Relaxed point defects in HfGeO4 (I41/amd)

Each is one defect in a periodic cell, named by the atoms that it adds and removes. Nearby atoms may have rearranged, and its site needn't be the most stable one. Unless it was free, the lattice is the bulk crystal's, which may come from another functional.

O in place of one Hf atom (Ge16Hf15O65, charge +1, atomic moments summing to 0.9 μB), loosely relaxed in r2SCAN:
96
Lattice="6.671 -6.671 6.2583 6.671 6.671 6.2583 -6.671 -6.671 6.2583" pbc="T T T"
O -1.273 -1.67 2.726
O 1.26 -1.635 2.696
Ge 0.009 -1.659 3.924
Hf 3.338 1.69 3.909
O 3.265 -2.944 4.192
O 3.418 -0.401 4.238
O 0.063 -2.925 5.139
O 0.052 -0.405 5.156
Ge 3.257 -1.692 5.38
Hf 0.001 -5.023 5.499
O -4.597 -5.022 5.79
O -2.082 -5.004 5.823
O 2.093 -5.014 5.806
O 4.605 -4.969 5.84
O 2.103 1.661 5.809
O 4.632 1.628 5.863
O 6.018 -2.088 6.37
O 4.674 -1.937 6.577
O 2.204 -1.648 6.752
Ge -3.356 -4.989 7.036
Hf 0.033 -1.659 7.043
Ge 3.33 -5.006 7.054
Ge 3.336 1.645 7.058
Hf 6.657 4.991 7.076
O 6.897 -3.854 7.243
O 0.024 -3.737 7.347
O 6.587 0.401 7.341
O 0.013 -6.27 7.425
O 6.64 -6.285 7.397
O 6.692 2.936 7.424
O -3.408 -3.686 8.205
O 3.306 -6.268 8.279
O -3.339 -6.233 8.277
O 3.362 -3.743 8.278
O 3.365 0.38 8.278
O 3.329 2.905 8.282
Hf 3.329 -8.354 8.6
Hf -3.345 -8.342 8.552
Ge -0.007 -4.963 8.607
Ge 6.683 -4.98 8.593
Ge 6.671 1.66 8.627
Hf 3.331 -1.687 8.73
O -1.276 -8.379 8.883
O -1.245 -1.678 8.936
O 1.245 -1.674 8.943
O 1.263 -8.471 8.958
O 5.26 -1.676 9.132
O 8.101 -1.597 9.2
O 5.414 -4.974 9.807
O 7.932 -4.991 9.831
O 1.275 -4.859 9.801
O -1.297 -4.833 9.784
O 7.937 1.606 9.832
O 5.412 1.666 9.847
Ge -0.03 -8.187 10.089
Ge 6.662 -1.644 10.133
Hf 3.33 -5.002 10.163
Ge -0.008 -1.688 10.17
Hf 10.004 1.644 10.168
Hf 3.336 1.659 10.177
O 3.352 -9.613 10.529
O 3.296 -7.08 10.515
O 10.087 -2.94 10.547
O 3.208 -0.398 10.542
O 3.234 -2.947 10.559
O 10.163 -0.39 10.559
O 0.014 -6.845 11.107
O -0.449 -9.495 11.375
O 0.001 -2.896 11.437
O 6.662 -2.912 11.387
O -0.006 -0.427 11.402
O 6.634 -0.407 11.421
Hf -0.005 -11.77 11.727
Ge 3.418 -8.339 11.719
Hf 0.019 -4.955 11.696
Hf 6.681 -4.972 11.725
Ge 3.294 -1.664 11.748
Ge 10.015 -1.665 11.754
O 2.063 -5.052 12.098
O 4.597 -5.027 12.052
O 4.567 -1.658 12.944
O 2.048 -8.382 12.951
O 4.636 -8.308 12.96
O 2.059 -1.66 12.989
O 8.747 -1.66 12.966
O 11.257 -1.687 13
Hf 6.655 -1.677 13.246
Ge 3.353 -5.021 13.291
O 6.658 -3.751 13.601
O 6.71 -6.255 13.654
O 3.313 -6.295 14.498
O 3.341 -3.763 14.509
Hf 3.339 -8.336 14.937
Ge 6.667 -4.975 14.857
O 5.41 -4.978 16.09
O 7.899 -4.909 16.117

O in place of one Hf atom (Ge16Hf15O65, charge -1, atomic moments summing to 0.8 μB), loosely relaxed in r2SCAN:
96
Lattice="6.671 -6.671 6.2583 6.671 6.671 6.2583 -6.671 -6.671 6.2583" pbc="T T T"
O -1.238 -1.747 2.689
O 1.293 -1.744 2.695
Ge 0.028 -1.706 3.906
Hf 3.323 1.702 3.903
O 3.411 -0.398 4.226
O 3.451 -2.924 4.287
O 0.067 -2.972 5.114
O 0.069 -0.44 5.122
Hf -0.005 -5.055 5.494
Ge 3.474 -1.625 5.464
O -4.607 -4.973 5.811
O -2.085 -5.008 5.818
O 2.078 -4.987 5.797
O 4.585 -5.038 5.813
O 2.069 1.645 5.81
O 4.561 1.684 5.771
O 2.247 -1.69 6.714
O 4.671 -1.36 6.887
Ge -3.352 -4.997 7.034
Ge 3.33 -4.979 7.039
Hf 0.034 -1.69 7.013
O 6.11 -1.114 7.034
Ge 3.331 1.662 7.034
Hf 6.682 4.96 7.056
O 6.355 0.321 7.181
O 0.028 -3.76 7.332
O 6.611 -3.819 7.309
O 6.687 -6.357 7.435
O -0.002 -6.274 7.405
O 6.681 2.747 7.355
O -3.348 -6.264 8.25
O 3.319 -6.25 8.258
O -3.371 -3.742 8.258
O 3.415 -3.716 8.256
O 3.3 0.433 8.299
O 3.353 2.924 8.258
Hf -3.295 -8.344 8.575
Hf 3.333 -8.344 8.599
Ge 0.001 -4.987 8.591
Ge 6.659 -5.014 8.583
Ge 6.614 1.52 8.604
Hf 3.308 -1.651 8.713
O -1.247 -8.373 8.871
O 1.279 -8.405 8.907
O -1.267 -1.678 8.916
O 1.222 -1.681 8.918
O 8.065 -1.556 9.191
O 5.166 -1.63 9.384
O 5.414 -5.029 9.841
O 7.923 -5 9.819
O -1.293 -4.816 9.759
O 1.287 -4.845 9.767
O 7.916 1.539 9.78
O 5.39 1.583 9.844
Ge 0.006 -8.354 10.136
Hf 3.334 -5.011 10.163
Ge 6.676 -1.683 10.191
Ge -0.031 -1.646 10.164
Hf 10.013 1.649 10.164
Hf 3.29 1.671 10.167
O 3.324 -9.601 10.508
O 3.349 -7.092 10.485
O 10.041 -2.933 10.527
O 10.108 -0.385 10.54
O 3.179 -2.964 10.559
O 3.13 -0.384 10.568
O -0.028 -6.842 10.94
O -0.148 -9.738 11.141
O 6.715 -2.957 11.421
O -0.002 -2.898 11.41
O 0.003 -0.409 11.41
O 6.702 -0.43 11.457
Hf -0.027 -4.983 11.613
Hf -0.009 -11.647 11.738
Ge 3.338 -8.336 11.744
Hf 6.666 -5.011 11.728
Ge 3.308 -1.676 11.736
Ge 10.03 -1.667 11.733
O 2.039 -5.088 12.07
O 4.572 -5.004 12.069
O 4.681 -8.364 12.892
O 4.594 -1.668 12.922
O 2.142 -8.283 13.018
O 2.081 -1.711 12.994
O 8.77 -1.661 12.953
O 11.28 -1.696 12.975
Ge 3.302 -5.009 13.288
Hf 6.687 -1.694 13.292
O 6.696 -6.287 13.612
O 6.647 -3.778 13.631
O 3.356 -6.263 14.514
O 3.312 -3.757 14.53
Hf 3.299 -8.341 14.85
Ge 6.659 -5.037 14.852
O 5.377 -5.118 16.045
O 7.923 -5.033 16.061

O in place of one Hf atom (Ge16Hf15O65, charge -3, atomic moments summing to 0.9 μB), loosely relaxed in r2SCAN:
96
Lattice="6.671 -6.671 6.2583 6.671 6.671 6.2583 -6.671 -6.671 6.2583" pbc="T T T"
O -1.276 -1.686 2.736
O 1.27 -1.639 2.686
Ge 0.02 -1.678 3.911
Hf 3.36 1.696 3.917
O 3.213 -2.943 4.174
O 3.387 -0.409 4.234
O 0.087 -2.951 5.116
O 0.098 -0.418 5.132
Ge 3.321 -1.694 5.403
Hf 0.012 -5.031 5.47
O -4.552 -5.055 5.796
O -2.058 -4.969 5.827
O 2.08 -5.013 5.833
O 4.585 -4.946 5.788
O 2.089 1.649 5.83
O 4.586 1.709 5.815
O 4.911 -2.19 6.225
O 2.179 -1.721 6.727
O 4.58 -0.972 6.882
Ge -3.326 -4.998 7.046
Ge 3.358 -4.959 7.04
Hf 0.028 -1.68 7.039
Hf 6.66 4.996 7.043
Ge 3.347 1.67 7.055
O 6.758 -3.849 7.289
O 6.636 0.473 7.281
O -0.016 -6.265 7.401
O 0.035 -3.756 7.357
O 6.642 -6.348 7.454
O 6.704 2.985 7.461
O -3.315 -6.27 8.256
O 3.36 -6.234 8.254
O -3.322 -3.761 8.285
O 3.397 -3.703 8.268
O 3.294 0.448 8.324
O 3.333 2.941 8.267
Hf -3.329 -8.351 8.583
Hf 3.326 -8.325 8.608
Ge 0.014 -4.992 8.616
Ge 6.698 -4.986 8.581
Ge 6.665 1.621 8.581
Hf 3.336 -1.633 8.731
O -1.266 -8.385 8.924
O 1.262 -8.322 8.892
O -1.262 -1.679 8.902
O 1.241 -1.666 8.966
O 5.235 -1.736 9.23
O 8.117 -1.647 9.279
O 5.441 -5 9.839
O 7.946 -4.999 9.844
O -1.273 -4.897 9.793
O 1.319 -4.904 9.769
O 7.925 1.593 9.829
O 5.412 1.657 9.835
Ge 0.013 -8.342 10.165
Hf 3.351 -5.007 10.162
Ge -0.048 -1.671 10.179
Ge 6.664 -1.683 10.17
Hf 10.016 1.639 10.15
Hf 3.327 1.688 10.186
O 3.308 -9.586 10.505
O 3.327 -7.083 10.491
O 3.228 -2.954 10.567
O 10.1 -2.955 10.557
O 3.268 -0.4 10.558
O 10.13 -0.372 10.564
O 0.102 -9.788 11.073
O -0.004 -6.895 11.068
O -0.008 -2.927 11.416
O 6.679 -2.938 11.438
O -0.027 -0.412 11.413
O 6.633 -0.423 11.433
Hf 6.691 -5.001 11.731
Ge 10.025 -1.664 11.727
Hf 0.021 -11.627 11.794
Ge 3.332 -8.331 11.757
Hf 0.004 -5.06 11.764
Ge 3.321 -1.677 11.755
O 2.096 -5.022 12.05
O 4.61 -5.037 12.072
O 4.732 -8.347 12.832
O 8.749 -1.652 12.934
O 2.081 -1.653 12.987
O 4.593 -1.685 12.955
O 11.247 -1.676 13
O 2.2 -8.317 13.054
Ge 3.336 -5.033 13.285
Hf 6.678 -1.679 13.302
O 6.704 -6.27 13.622
O 6.692 -3.763 13.655
O 3.365 -6.254 14.539
O 3.324 -3.749 14.478
Hf 3.261 -8.341 14.815
Ge 6.681 -5.029 14.878
O 5.379 -5.066 16.036
O 7.964 -5.116 16.06

O in place of one Hf atom (Ge16Hf15O65, charge -5, atomic moments summing to 0.7 μB), loosely relaxed in r2SCAN:
96
Lattice="6.671 -6.671 6.2583 6.671 6.671 6.2583 -6.671 -6.671 6.2583" pbc="T T T"
O 1.273 -1.64 2.671
O -1.269 -1.665 2.771
Ge 0.055 -1.658 3.948
Hf 3.365 1.661 3.898
O 3.315 -2.972 4.136
O 3.43 -0.377 4.151
O 0.006 -2.939 5.157
O -0.039 -0.381 5.162
Ge 2.82 -1.656 5.296
Hf -0.003 -5.009 5.483
O 5.469 -2.314 5.664
O -4.569 -5.106 5.768
O 2.072 -4.958 5.839
O 4.584 -5.038 5.827
O -2.067 -4.94 5.831
O 4.586 1.71 5.794
O 2.078 1.569 5.867
O 4.337 -1.68 6.362
O 2.028 -1.494 6.941
Ge -3.357 -4.978 7.023
Ge 3.346 -4.978 7.05
Hf -0.037 -1.646 7.133
Ge 3.375 1.63 7.052
Hf 6.637 5.017 7.096
O 6.802 -3.821 7.316
O 6.663 0.487 7.267
O -0.005 -6.23 7.412
O 0.017 -3.732 7.388
O 6.644 -6.331 7.511
O 6.688 3.001 7.495
O -3.308 -6.258 8.213
O 3.318 -6.24 8.281
O -3.378 -3.753 8.279
O 3.401 -3.719 8.263
O 3.555 0.395 8.274
O 3.296 2.914 8.264
Hf -3.295 -8.346 8.597
Ge 0.031 -4.975 8.644
Ge 6.7 -4.96 8.608
Hf 3.358 -1.659 8.649
Ge 6.679 1.608 8.581
Hf 3.243 -8.334 8.658
O -1.252 -8.407 8.961
O 1.213 -8.265 8.951
O -1.278 -1.657 8.969
O 1.248 -1.684 9.088
O 5.29 -1.72 9.096
O 8.114 -1.617 9.333
O 1.406 1.273 9.657
O 5.425 -4.957 9.838
O -1.287 -4.827 9.773
O 1.341 -4.755 9.767
O 7.939 1.612 9.836
O 7.941 -5 9.875
O 5.437 1.664 9.85
Hf 3.344 -4.999 10.173
Ge 6.625 -1.667 10.18
Hf 3.347 1.663 10.163
Hf 10.03 1.674 10.153
Ge -0.054 -1.626 10.253
Ge -0.154 -8.399 10.405
O 3.358 -9.599 10.515
O 3.313 -7.075 10.533
O 3.375 -0.405 10.549
O 10.072 -2.96 10.58
O 3.317 -2.943 10.561
O 10.136 -0.371 10.581
O 0.574 -9.955 10.787
O 0.123 -6.763 10.911
O 6.643 -2.931 11.44
O 6.599 -0.4 11.44
O -0.063 -2.895 11.474
O -0.064 -0.357 11.472
Ge 10.017 -1.664 11.748
Hf -0.011 -11.535 11.815
Ge 3.28 -8.348 11.776
Hf 0.004 -5.037 11.79
Hf 6.677 -4.987 11.764
Ge 3.343 -1.668 11.757
O 2.101 -4.978 12.052
O 4.601 -5.021 12.069
O 4.644 -8.362 12.912
O 2.074 -1.654 12.962
O 4.603 -1.676 12.985
O 11.222 -1.674 13.038
O 8.732 -1.64 12.951
O 2.135 -8.311 13.064
Ge 3.338 -5.04 13.285
Hf 6.691 -1.655 13.412
O 6.553 -6.234 13.66
O 6.741 -3.748 13.672
O 3.344 -3.751 14.459
O 3.371 -6.252 14.551
Hf 3.242 -8.34 14.84
Ge 6.723 -4.994 14.916
O 5.422 -4.998 16.086

O in place of one Ge atom (Ge15Hf16O65, charge +2), loosely relaxed in r2SCAN:
96
Lattice="6.671 -6.671 6.2583 6.671 6.671 6.2583 -6.671 -6.671 6.2583" pbc="T T T"
O 1.236 -1.683 2.704
O -1.238 -1.634 2.703
Hf 3.385 1.679 3.867
Ge -0.001 -1.633 3.963
O 3.334 -2.913 4.242
O 3.327 -0.396 4.246
O -0.011 -2.912 5.157
O 0.02 -0.368 5.154
Hf -0.012 -5 5.515
Ge 3.352 -1.658 5.479
O 2.083 1.705 5.717
O -2.109 -5.005 5.825
O 2.089 -5.001 5.829
O -4.643 -4.924 5.816
O 4.623 -4.894 5.81
O 4.594 1.644 5.812
O 2.089 -1.661 6.699
O 4.608 -1.686 6.724
Ge -3.382 -4.978 7.038
Ge 3.368 -4.981 7.037
Hf 0.011 -1.66 7.034
Ge 3.307 1.673 7.011
Hf 6.678 -1.623 7.133
Hf 6.656 4.748 7.231
O -0.009 -6.258 7.4
O -0.025 -3.737 7.382
O 6.669 0.358 7.386
O 6.67 2.776 7.392
O 6.695 -4.144 7.736
O -3.416 -6.235 8.278
O 3.384 -6.243 8.272
O -3.302 -3.736 8.285
O 3.328 -3.744 8.288
O 3.284 0.42 8.252
O 3.339 2.919 8.257
Hf -3.324 -8.339 8.612
Hf 3.308 -8.344 8.62
Ge -0.009 -4.991 8.6
Hf 3.342 -1.662 8.612
Ge 6.67 1.559 8.663
O 6.696 -5.041 8.77
O 1.265 -1.748 8.923
O 5.432 -1.678 8.949
O -1.258 -8.37 8.997
O 1.244 -8.372 8.988
O -1.253 -1.642 8.973
O 7.926 -1.642 8.964
O -1.251 -4.987 9.848
O 1.232 -4.961 9.848
O 7.759 -4.796 9.796
O 5.526 -4.873 9.865
O 7.933 1.644 9.858
O 5.403 1.654 9.852
Hf 3.282 -4.99 10.128
Ge 0.024 -1.777 10.144
Ge -0.001 -8.35 10.224
Ge 6.672 -1.669 10.203
Hf 3.333 1.688 10.168
Hf 9.997 1.678 10.178
O 3.375 -9.574 10.509
O 3.309 -7.062 10.512
O 3.327 -2.914 10.521
O 9.996 -2.918 10.513
O 3.319 -0.398 10.51
O 10.067 -0.4 10.549
O 0.517 -0.281 11.098
O 0.004 -7.072 11.418
O 6.655 -0.389 11.408
O -0.062 -2.876 11.482
O 6.665 -2.878 11.459
Hf -0.003 -11.567 11.565
O -0.01 -9.544 11.571
Ge 3.334 -8.321 11.748
Hf -0.007 -5.039 11.733
Hf 6.663 -4.959 11.75
Ge 3.301 -1.652 11.754
Ge 10.011 -1.678 11.767
O 4.578 -5.002 11.992
O 2.061 -4.997 12.074
O 13.204 -0.117 12.418
O 2.072 -8.38 12.986
O 4.595 -8.297 12.977
O 11.242 -1.768 13.028
O 2.048 -1.726 12.997
O 4.563 -1.619 12.991
O 8.738 -1.636 12.988
Ge 3.344 -4.999 13.276
Hf 6.655 -1.654 13.312
O 6.717 -6.257 13.645
O 6.614 -3.739 13.608
O 3.339 -6.251 14.519
O 3.355 -3.752 14.52
Ge 6.677 -4.981 14.831
Hf 3.341 -8.327 14.882
O 7.927 -4.79 16.048
O 5.434 -5.011 16.082

O in place of one Ge atom (Ge15Hf16O65, charge -2), loosely relaxed in r2SCAN:
96
Lattice="6.671 -6.671 6.2583 6.671 6.671 6.2583 -6.671 -6.671 6.2583" pbc="T T T"
O -1.297 -1.691 2.708
O 1.249 -1.655 2.672
Hf 3.286 1.705 3.847
Ge -0.01 -1.661 3.893
O 3.303 -0.386 4.241
O 3.321 -2.903 4.26
O -0.004 -2.954 5.104
O 0.116 -0.463 5.164
Hf 0.009 -5.038 5.469
Ge 3.358 -1.641 5.474
O -4.537 -5.063 5.748
O 2.024 1.656 5.702
O -2.053 -5.036 5.819
O 2.094 -5.017 5.838
O 4.607 -4.927 5.837
O 4.549 1.66 5.79
O 2.113 -1.71 6.708
O 4.626 -1.693 6.692
Ge -3.337 -5.002 7.02
Hf 0.029 -1.691 7.015
Ge 3.253 1.649 6.979
Hf 6.658 5.153 7.031
Ge 3.366 -5.026 7.07
Hf 6.715 -1.623 7.056
O 6.645 -6.266 7.259
O -0.004 -6.303 7.39
O 0.008 -3.78 7.363
O 6.672 0.427 7.374
O 6.656 2.941 7.37
O 7.185 -3.699 7.467
O -3.299 -3.716 8.217
O 3.305 0.38 8.206
O 3.288 2.898 8.227
O 3.266 -6.31 8.25
O -3.361 -6.241 8.267
O 3.385 -3.77 8.294
Hf 3.319 -8.358 8.603
Hf -3.361 -8.324 8.613
Ge -0.002 -5.033 8.608
Hf 3.36 -1.702 8.597
Ge 6.667 1.701 8.599
O 6.819 -4.093 8.786
O -1.248 -1.705 8.901
O 1.285 -1.749 8.924
O 5.444 -1.659 8.908
O -1.281 -8.383 8.999
O 1.236 -8.415 8.966
O 7.968 -1.561 8.976
O 7.867 -4.707 9.715
O -1.302 -5.001 9.804
O 1.228 -5.015 9.849
O 5.398 1.64 9.813
O 7.922 1.655 9.841
O 5.332 -5.284 10.032
Ge 0.007 -1.742 10.125
Hf 3.313 1.638 10.128
Ge -0.006 -8.427 10.217
Hf 3.438 -5.044 10.208
Ge 6.681 -1.723 10.16
Hf 10.017 1.689 10.203
O 3.335 -9.639 10.511
O 3.246 -7.129 10.497
O 3.385 -2.936 10.521
O 10.032 -2.899 10.481
O 3.367 -0.437 10.472
O 10.052 -0.389 10.539
O 0.001 -0.441 11.285
O -0.021 -7.114 11.395
O -0.037 -2.957 11.375
O 6.59 -2.93 11.425
O 6.665 -0.44 11.382
O 0.045 -9.639 11.512
Hf 6.535 -5.044 11.59
Ge 3.343 -8.364 11.724
Hf -0.026 -5 11.726
Ge 3.351 -1.671 11.732
Ge 10.002 -1.667 11.737
Hf 0.031 -11.804 11.899
O 2.03 -5.025 12.097
O 4.548 -4.961 12.214
O 4.622 -8.333 12.923
O 2.077 -1.662 12.935
O 8.724 -1.708 12.944
O 2.118 -8.256 12.977
O 11.242 -1.679 12.97
O 4.578 -1.64 12.996
Hf 6.655 -1.719 13.314
Ge 3.243 -4.986 13.354
O 6.664 -6.314 13.656
O 6.654 -3.756 13.664
O 3.325 -6.247 14.57
O 3.244 -3.721 14.567
Hf 3.354 -8.314 14.858
Ge 6.646 -5.037 14.863
O 5.381 -4.987 16.079
O 7.937 -5.044 16.054

O in place of one Ge atom (Ge15Hf16O65, charge -4), loosely relaxed in r2SCAN:
96
Lattice="6.671 -6.671 6.2583 6.671 6.671 6.2583 -6.671 -6.671 6.2583" pbc="T T T"
O -1.278 -1.722 2.714
O 1.28 -1.718 2.715
Ge 0 -1.672 3.908
Hf 3.222 1.652 3.928
O 3.346 -2.949 4.285
O 3.325 -0.438 4.252
O 0.001 -2.946 5.127
O -0.005 -0.45 5.166
Hf 0 -5.008 5.492
Ge 3.326 -1.673 5.491
O -4.538 -5.133 5.77
O 4.535 -5.138 5.767
O -2.059 -5.001 5.845
O 2.057 -5.005 5.847
O 4.6 1.651 5.849
O 2.057 1.663 5.853
O 2.062 -1.684 6.708
O 4.563 -1.576 6.72
Hf 6.671 5.105 7.048
Ge -3.346 -5.028 7.055
Ge 3.346 -5.028 7.054
Hf 6.669 -1.776 7.056
Hf -0.001 -1.65 7.069
Ge 3.322 1.662 7.051
O 0 -6.28 7.405
O 6.669 -6.345 7.418
O 0 -3.755 7.398
O 5.924 -3.72 7.449
O 7.409 -3.724 7.448
O 6.671 0.373 7.387
O 6.672 2.91 7.391
O -3.296 -3.736 8.24
O 3.294 -3.733 8.236
O -3.28 -6.298 8.256
O 3.287 -6.295 8.259
O 3.343 0.397 8.278
O 3.376 2.933 8.269
Hf -3.338 -8.345 8.622
Hf 3.34 -8.345 8.62
Ge 0.002 -5.016 8.635
Hf 3.344 -1.677 8.611
Ge 6.671 1.643 8.601
O -1.268 -8.331 8.984
O 1.27 -8.332 8.985
O -1.275 -1.719 8.973
O 1.275 -1.718 8.974
O 5.399 -1.607 8.981
O 7.941 -1.605 8.978
O 8.009 -5.055 9.808
O -1.263 -5.019 9.85
O 1.267 -5.019 9.849
O 5.337 -5.038 9.808
O 5.411 1.647 9.839
O 7.93 1.646 9.839
Ge 0.001 -8.386 10.204
Hf 3.453 -5.017 10.183
Ge -0.001 -1.67 10.183
Ge 6.671 -1.659 10.18
Hf 3.304 1.645 10.17
Hf 10.038 1.643 10.171
O 3.323 -9.618 10.541
O 3.353 -7.108 10.511
O 3.348 -2.931 10.514
O 9.992 -2.932 10.515
O 3.362 -0.434 10.511
O 9.978 -0.435 10.51
Hf 6.673 -5.018 11.235
O -0.002 -9.639 11.424
O 0.003 -7.11 11.411
O 0.002 -2.937 11.397
O 6.677 -2.909 11.41
O -0.001 -0.395 11.374
O 6.668 -0.405 11.412
Ge 3.344 -8.344 11.749
Hf 0.001 -5.017 11.743
Ge 3.343 -1.683 11.744
Ge 9.998 -1.683 11.744
O 2.073 -5.017 12.108
O 4.616 -5.01 12.109
Hf -0.003 -11.724 12.212
O 4.606 -8.358 12.968
O 2.107 -8.255 12.979
O 2.091 -1.681 12.967
O 4.6 -1.684 12.972
O 8.743 -1.677 12.973
O 11.252 -1.682 12.966
Ge 3.353 -5.01 13.31
Hf 6.672 -1.713 13.334
O 6.671 -6.365 13.772
O 6.67 -3.671 13.757
O 3.326 -6.276 14.534
O 3.3 -3.74 14.529
Hf 3.327 -8.35 14.871
Ge 6.671 -5.013 14.874
O 5.338 -5.002 16.002
O 8.005 -4.996 16.001

O in place of one Ge atom (Ge15Hf16O65, charge -6), loosely relaxed in r2SCAN:
96
Lattice="6.671 -6.671 6.2583 6.671 6.671 6.2583 -6.671 -6.671 6.2583" pbc="T T T"
O -1.227 -1.816 2.709
O 1.318 -1.718 2.719
Ge 0.035 -1.689 3.907
Hf 3.286 1.644 3.888
O 3.378 -0.436 4.235
O 3.32 -2.93 4.255
O 0.065 -2.946 5.147
O 0.009 -0.445 5.142
Hf 0.015 -5.028 5.527
Ge 3.371 -1.676 5.475
O 2.099 -5.11 5.813
O -4.589 -4.944 5.773
O -2.083 -4.944 5.799
O 4.534 -4.906 5.83
O 4.631 1.675 5.791
O 2.107 1.673 5.855
O 2.119 -1.649 6.707
O 4.641 -1.616 6.669
Ge -3.35 -5.009 7.023
Hf 6.724 -1.74 7.011
Ge 3.385 1.698 7.039
Hf 0.046 -1.685 7.067
Hf 6.659 5.115 7.057
Ge 3.275 -5.176 7.171
O -0.195 -6.275 7.337
O 6.868 -6.341 7.431
O 0.128 -3.783 7.388
O 6.688 0.393 7.386
O 6.775 2.922 7.389
O 6.703 -3.616 7.466
O 4.191 -6.472 7.959
O -3.31 -6.306 8.201
O -3.277 -3.743 8.234
O 3.405 -3.708 8.206
O 3.452 0.408 8.243
O 3.418 2.968 8.259
O 2.031 -5.839 8.476
Hf -3.322 -8.355 8.597
Hf 3.371 -8.213 8.551
Ge 0.32 -5.07 8.646
Hf 3.39 -1.687 8.596
Ge 6.719 1.657 8.6
O 1.268 -8.422 8.905
O -1.213 -1.761 8.942
O 5.438 -1.595 8.942
O -1.259 -8.361 8.967
O 1.32 -1.65 8.989
O 8.01 -1.6 8.961
O -1.12 -5.126 9.771
O 8.055 -5.049 9.838
O 7.975 1.628 9.84
O 5.45 1.694 9.83
O 5.338 -4.857 9.875
Hf 3.398 -4.944 10.137
O 1.194 -4.358 10.079
Ge 6.712 -1.675 10.13
Hf 3.328 1.725 10.131
Ge 0.036 -8.353 10.162
Ge 0.031 -1.639 10.196
Hf 10.08 1.659 10.23
O 3.352 -9.553 10.502
O 3.37 -7.047 10.46
O 3.442 -2.858 10.502
O 10.006 -2.934 10.475
O 3.358 -0.355 10.527
O 10.138 -0.437 10.522
O 0.152 -7.037 11.321
Hf 6.682 -4.989 11.277
O 0.028 -9.589 11.397
O 6.769 -2.878 11.397
O 6.652 -0.408 11.355
O -0.032 -0.328 11.357
O -0.135 -2.808 11.491
Ge 3.382 -8.292 11.707
Hf 0.034 -4.912 11.706
Ge 10.062 -1.709 11.726
Ge 3.356 -1.626 11.733
O 2.118 -5.075 12.115
O 4.643 -5.033 12.132
Hf -0.051 -11.653 12.326
O 4.642 -8.346 12.937
O 11.279 -1.923 12.946
O 2.091 -1.716 12.939
O 8.78 -1.554 12.927
O 2.149 -8.312 12.954
O 4.608 -1.697 12.959
Ge 3.385 -5.028 13.324
Hf 6.686 -1.671 13.289
O 6.663 -3.704 13.642
O 6.681 -6.379 13.752
O 3.361 -6.298 14.544
O 3.303 -3.747 14.528
Ge 6.686 -4.997 14.828
Hf 3.388 -8.357 14.859
O 8.071 -4.975 15.883
O 5.362 -4.954 15.969

O in place of one Ge atom (Ge15Hf16O65, charge +1, atomic moments summing to 0.9 μB), loosely relaxed in r2SCAN:
96
Lattice="6.671 -6.671 6.2583 6.671 6.671 6.2583 -6.671 -6.671 6.2583" pbc="T T T"
O -1.25 -1.652 2.715
O 1.225 -1.685 2.708
Hf 3.344 1.691 3.864
Ge -0.01 -1.639 3.969
O 3.302 -0.39 4.248
O 3.336 -2.901 4.261
O -0.017 -2.921 5.161
O 0.074 -0.389 5.169
Hf -0.003 -5.002 5.522
Ge 3.353 -1.645 5.49
O 2.038 1.714 5.687
O -4.588 -4.969 5.759
O -2.082 -5.018 5.829
O 2.107 -4.992 5.844
O 4.643 -4.884 5.835
O 4.563 1.651 5.81
O 2.099 -1.679 6.718
O 4.618 -1.685 6.72
Ge -3.365 -4.98 7.027
Hf 0.018 -1.654 7.043
Ge 3.255 1.671 6.991
Ge 3.387 -4.987 7.062
Hf 6.692 -1.661 7.129
Hf 6.647 4.747 7.24
O 0 -6.257 7.404
O -0.018 -3.738 7.39
O 6.667 0.338 7.399
O 6.656 2.774 7.402
O 6.944 -4.018 7.512
O 3.271 0.412 8.234
O 3.313 2.914 8.246
O 3.351 -6.27 8.264
O -3.439 -6.228 8.276
O -3.277 -3.724 8.257
O 3.351 -3.747 8.306
O 7.008 -5.001 8.524
Hf -3.337 -8.33 8.621
Hf 3.296 -8.344 8.628
Ge -0.001 -4.992 8.617
Hf 3.348 -1.676 8.62
Ge 6.67 1.545 8.666
O 1.268 -1.755 8.939
O 5.439 -1.708 8.94
O 1.232 -8.37 8.969
O -1.274 -8.342 8.994
O -1.254 -1.64 8.976
O 7.939 -1.625 8.979
O 7.802 -4.659 9.66
O -1.275 -4.991 9.84
O 5.398 1.644 9.848
O 1.223 -4.957 9.871
O 7.925 1.648 9.877
O 5.372 -5.052 9.981
Ge 0.02 -1.775 10.149
Hf 3.329 1.677 10.147
Ge -0.006 -8.321 10.207
Hf 3.372 -5 10.186
Ge 6.672 -1.67 10.197
Hf 9.999 1.685 10.212
O 3.378 -9.591 10.514
O 3.266 -7.086 10.52
O 3.323 -2.914 10.543
O 10.007 -2.906 10.504
O 3.335 -0.406 10.5
O 10.086 -0.394 10.581
O 0.499 -0.273 11.098
O -0.009 -7.065 11.419
O 6.629 -2.883 11.444
O 6.655 -0.394 11.408
O 0.009 -9.527 11.526
O -0.083 -2.866 11.492
Hf 0.026 -11.545 11.576
Hf -0.02 -5.038 11.728
Hf 6.57 -4.967 11.655
Ge 3.338 -8.335 11.752
Ge 10.013 -1.683 11.776
Ge 3.295 -1.648 11.759
O 2.029 -4.997 12.112
O 4.554 -5.027 12.146
O 13.217 -0.11 12.431
O 2.082 -8.368 12.993
O 4.602 -8.286 12.975
O 11.238 -1.772 13.041
O 2.037 -1.721 12.998
O 8.727 -1.662 12.976
O 4.549 -1.606 13.002
Ge 3.276 -5.001 13.344
Hf 6.646 -1.662 13.306
O 6.59 -3.724 13.608
O 6.714 -6.274 13.663
O 3.298 -6.252 14.581
O 3.301 -3.737 14.566
Ge 6.656 -4.974 14.816
Hf 3.343 -8.325 14.888
O 7.921 -4.799 16.03
O 5.424 -4.988 16.088
